Relaxed structures: Pnma P2O5(100) on Pm-3m BaSnO3(110)

2 cells of P2O5(100) on 3 of BaSnO3(110), with [001] along [1-11]; the film is strained by +3.3% and +0.7% in the plane and −1.5% along its normal. The learned potential PET-MAD placed the film on the substrate, for up to three pairs of terminations. DFT then relaxed up to 6 Å on each side of the interface, with the rest of the substrate held and the rest of the film rigid, and the same atoms of each slab alone.

The interface (21 Ba, 143 O, 32 P and 21 Sn atoms), relaxed in r2SCAN+rVV10:
217
Lattice="4.1233 5.8312 0 -8.2465 5.8312 0 0 0 53.76" pbc="T T F"
O -6.184 4.471 7.375
O -2.061 4.47 7.375
O 2.063 4.471 7.375
Ba -4.122 5.684 8.383
Ba 0.001 5.684 8.383
Ba -4.122 11.515 8.383
O 0.001 2.621 8.527
O -4.122 8.452 8.527
O 0.001 8.452 8.527
Sn -2.06 2.974 8.624
Sn 2.063 2.974 8.624
Sn -2.06 8.805 8.624
O -6.185 7.136 9.822
O -2.061 7.136 9.822
O 2.062 7.136 9.822
O -2.065 4.23 10.195
O 2.058 4.23 10.195
O -2.065 10.061 10.195
O -0.001 0.017 11.454
Ba -0.002 2.889 11.505
Sn -6.185 5.826 11.458
O -4.124 5.848 11.454
Sn -2.062 5.826 11.458
O -0.001 5.848 11.454
Sn 2.061 5.826 11.458
Ba -4.126 8.72 11.505
Ba -0.003 8.72 11.505
O -2.062 1.458 12.927
O -6.185 4.373 12.927
O -2.062 4.373 12.927
O 2.062 4.373 12.927
O -6.185 7.289 12.927
O -2.062 7.289 12.927
Ba 0 0 14.385
O -4.123 2.916 14.385
Sn -2.062 2.916 14.385
O 0 2.916 14.385
Sn 2.062 2.916 14.385
Ba -4.123 5.831 14.385
Ba 0 5.831 14.385
O -4.123 8.747 14.385
Sn -2.062 8.747 14.385
O -2.062 1.458 15.842
O -6.185 4.373 15.842
O -2.062 4.373 15.842
O 2.062 4.373 15.842
O -6.185 7.289 15.842
O -2.062 7.289 15.842
O 0 0 17.3
Ba -4.123 2.916 17.3
Ba 0 2.916 17.3
Sn -6.185 5.831 17.3
O -4.123 5.831 17.3
Sn -2.062 5.831 17.3
O 0 5.831 17.3
Sn 2.062 5.831 17.3
Ba -4.123 8.747 17.3
O -2.062 1.458 18.758
O -6.185 4.373 18.758
O -2.062 4.373 18.758
O 2.062 4.373 18.758
O -6.185 7.289 18.758
O -2.062 7.289 18.758
Ba 0 0 20.216
O -4.123 2.916 20.216
Sn -2.062 2.916 20.216
O 0 2.916 20.216
Sn 2.062 2.916 20.216
Ba -4.123 5.831 20.216
Ba 0 5.831 20.216
O -4.123 8.747 20.216
Sn -2.062 8.747 20.216
O -2.062 1.458 21.674
O -6.185 4.373 21.674
O -2.062 4.373 21.674
O 2.062 4.373 21.674
O -6.185 7.289 21.674
O -2.062 7.289 21.674
Ba 0.016 2.896 23.134
O -8.241 5.828 23.111
Sn -6.192 5.835 23.122
O 0.004 5.841 23.109
Sn 2.071 5.814 23.137
O -4.092 5.886 23.146
Ba 0.031 8.718 23.103
Ba -4.121 8.757 23.083
Sn -2.03 5.824 23.159
O 2.048 4.252 24.414
O -1.962 10.082 24.376
O -2.067 4.335 24.609
O 2.08 7.135 24.724
O -6.239 7.18 24.713
O -1.934 7.163 24.787
O -4.091 8.604 25.83
Ba -4.203 5.802 25.947
Sn -2.033 8.805 25.947
O -0.025 2.832 26.013
Sn -2.008 2.866 26.024
Sn 2.083 2.963 25.994
O 0.123 8.59 26.099
Ba 0.142 5.801 26.307
Ba -4.128 11.478 26.257
O -6.109 4.435 27.168
O 2.026 4.454 27.224
O -2.001 4.439 27.555
O -5.911 7.278 27.616
O -1.717 1.589 27.941
O -3.181 6.458 28.491
P -2.65 5.099 28.744
O 0.392 0.858 29.027
P -6.335 6.909 28.981
O -0.192 7.032 29.238
O -4.241 9.737 29.218
P -1.047 1.609 29.29
O -3.793 4.118 29.281
O -5.822 5.537 29.43
O -1.643 5.075 29.966
O -0.793 2.769 30.122
O 2.4 6.237 30.124
O -5.886 7.892 30.105
P -4.84 4.702 30.318
P -0.709 6.266 30.362
P -4.844 9.086 30.353
O -1.627 9.278 30.546
O 0.352 5.496 31.246
O 2.431 4.088 31.287
O -3.801 8.346 31.309
O -4.275 5.442 31.422
O -1.684 7.001 31.377
P 1.936 5.592 31.451
P -2.264 8.425 31.699
O -3.336 2.563 32.014
O -7.386 5.467 32.004
O 2.274 6.096 32.774
O -2.036 8.83 33.078
P -3.027 2.954 33.377
P -7.14 5.866 33.382
O 0.61 1.504 33.704
O -1.483 2.996 33.737
O -3.513 4.42 33.704
O -5.606 5.911 33.737
O -0.928 5.881 33.757
O -5.052 8.797 33.757
O 0.482 7.934 34.551
O -3.641 10.85 34.551
P -0.394 2.284 34.654
P -4.517 5.2 34.654
P -0.397 6.662 34.847
P -4.521 9.577 34.847
O 0.49 3.555 34.952
O -3.633 6.47 34.952
O -0.915 1.506 35.749
O -5.038 4.422 35.749
O 2.64 4.456 35.768
O 0.612 5.877 35.787
O -1.483 7.372 35.768
O -3.512 8.793 35.787
P 1.102 4.414 36.107
P -3.021 7.33 36.107
O -1.953 4.455 36.477
O -6.076 7.371 36.477
O 0.828 4.01 37.476
O -3.295 6.925 37.476
P -2.224 4.052 37.848
P -6.347 6.968 37.848
O 0.363 1.09 38.193
O -1.727 2.592 38.166
O -3.76 4.005 38.193
O -5.85 5.508 38.166
O -0.203 6.961 38.207
O -4.326 9.876 38.207
O -1.613 4.916 39
O -5.737 7.832 39
P -0.721 1.807 39.11
P -4.844 4.722 39.11
P -0.728 6.185 39.302
P -4.851 9.101 39.302
O 2.516 6.37 39.408
O -1.607 9.286 39.408
O -0.192 2.592 40.198
O -4.315 5.507 40.198
O 0.36 5.475 40.22
O -3.763 8.39 40.22
O 2.395 4.052 40.254
O -1.728 6.968 40.254
P 1.898 5.516 40.574
P -2.225 8.431 40.574
O -3.284 2.56 40.968
O -7.408 5.475 40.968
O 2.169 5.917 41.947
O -1.955 8.832 41.947
P -2.991 2.972 42.332
P -7.115 5.887 42.332
O 0.647 1.527 42.646
O -1.444 3.002 42.648
O -3.476 4.443 42.646
O -5.567 5.918 42.648
O -0.905 5.92 42.743
O -5.028 8.836 42.743
O 0.535 7.967 43.525
O -3.588 10.883 43.525
P -0.339 2.348 43.593
P -4.462 5.263 43.593
O 0.569 3.633 43.802
O -3.554 6.549 43.802
P -0.355 6.696 43.833
P -4.479 9.611 43.833
O -0.836 1.642 44.749
O -4.959 4.557 44.749
O 2.697 4.451 44.8
O 0.645 5.914 44.791
O -1.427 7.366 44.8
O -3.478 8.829 44.791
P 1.123 4.415 45.075
P -3 7.331 45.075
O 0.765 3.924 46.378
O -3.358 6.839 46.378

The strained slab of Pnma P2O5(100) alone (80 O and 32 P atoms), relaxed in r2SCAN+rVV10:
112
Lattice="4.1233 5.8312 0 -8.2465 5.8312 0 0 0 32" pbc="T T F"
O -1.748 4.467 6.605
O -5.882 7.388 6.604
P -2.104 3.969 7.904
P -6.227 6.884 7.904
O 0.446 1.014 8.177
O -1.616 2.472 8.176
O -3.676 3.925 8.191
O -5.745 5.387 8.19
O -0.138 6.752 8.243
O -4.259 9.664 8.243
P -0.626 1.686 9.141
P -4.75 4.601 9.15
O -1.549 4.755 9.174
O -5.671 7.669 9.174
P -0.637 6.038 9.393
P -4.762 8.953 9.394
O 2.604 6.249 9.455
O -1.52 9.163 9.462
O -0.08 2.46 10.233
O -4.207 5.371 10.247
O 2.499 3.947 10.337
O 0.469 5.379 10.332
O -1.625 6.859 10.338
O -3.657 8.293 10.334
P 2.016 5.417 10.655
P -2.111 8.329 10.658
O -3.16 2.458 11.029
O -7.284 5.371 11.029
O 2.308 5.829 12.02
O -1.82 8.738 12.023
P -2.891 2.853 12.405
P -7.014 5.768 12.404
O 0.739 1.402 12.724
O -3.384 4.318 12.724
O -1.354 2.893 12.757
O -5.477 5.809 12.757
O -0.799 5.779 12.777
O -4.922 8.695 12.777
O 0.612 7.832 13.572
O -3.512 10.748 13.572
P -0.265 2.182 13.674
P -4.388 5.098 13.674
P -0.268 6.559 13.868
P -4.391 9.475 13.868
O 0.619 3.452 13.973
O -3.504 6.368 13.973
O -0.786 1.404 14.769
O -4.909 4.319 14.769
O 2.77 4.354 14.788
O 0.741 5.775 14.808
O -1.353 7.269 14.788
O -3.382 8.691 14.808
P 1.232 4.312 15.128
P -2.891 7.227 15.128
O -1.823 4.353 15.498
O -5.947 7.269 15.498
O 0.958 3.907 16.497
O -3.165 6.823 16.497
P -2.094 3.95 16.868
P -6.217 6.865 16.868
O 0.492 0.987 17.213
O -1.598 2.49 17.186
O -3.631 3.903 17.213
O -5.721 5.405 17.186
O -0.073 6.858 17.227
O -4.197 9.774 17.227
O -1.484 4.814 18.02
O -5.607 7.729 18.02
P -0.592 1.704 18.131
P -4.715 4.62 18.131
P -0.599 6.083 18.322
P -4.722 8.999 18.322
O 2.646 6.268 18.429
O -1.478 9.184 18.429
O -0.063 2.489 19.218
O -4.186 5.405 19.218
O 0.49 5.372 19.24
O -3.633 8.288 19.24
O 2.524 3.95 19.274
O -1.599 6.865 19.274
P 2.027 5.413 19.595
P -2.096 8.329 19.595
O -3.155 2.457 19.988
O -7.278 5.373 19.988
O 2.298 5.814 20.968
O -1.825 8.73 20.968
P -2.862 2.869 21.353
P -6.985 5.785 21.353
O 0.777 1.425 21.666
O -1.314 2.9 21.668
O -3.347 4.341 21.666
O -5.438 5.815 21.668
O -0.775 5.818 21.764
O -4.898 8.734 21.764
O 0.665 7.865 22.546
O -3.458 10.78 22.546
P -0.209 2.245 22.613
P -4.333 5.161 22.613
O 0.699 3.531 22.822
O -3.424 6.446 22.822
P -0.226 6.593 22.853
P -4.349 9.509 22.853
O -0.707 1.539 23.769
O 2.826 4.348 23.82
O -4.83 4.455 23.769
O 0.775 5.811 23.811
O -1.297 7.264 23.82
O -3.349 8.727 23.811
P 1.252 4.313 24.096
P -2.871 7.228 24.096
O 0.895 3.821 25.399
O -3.229 6.737 25.399
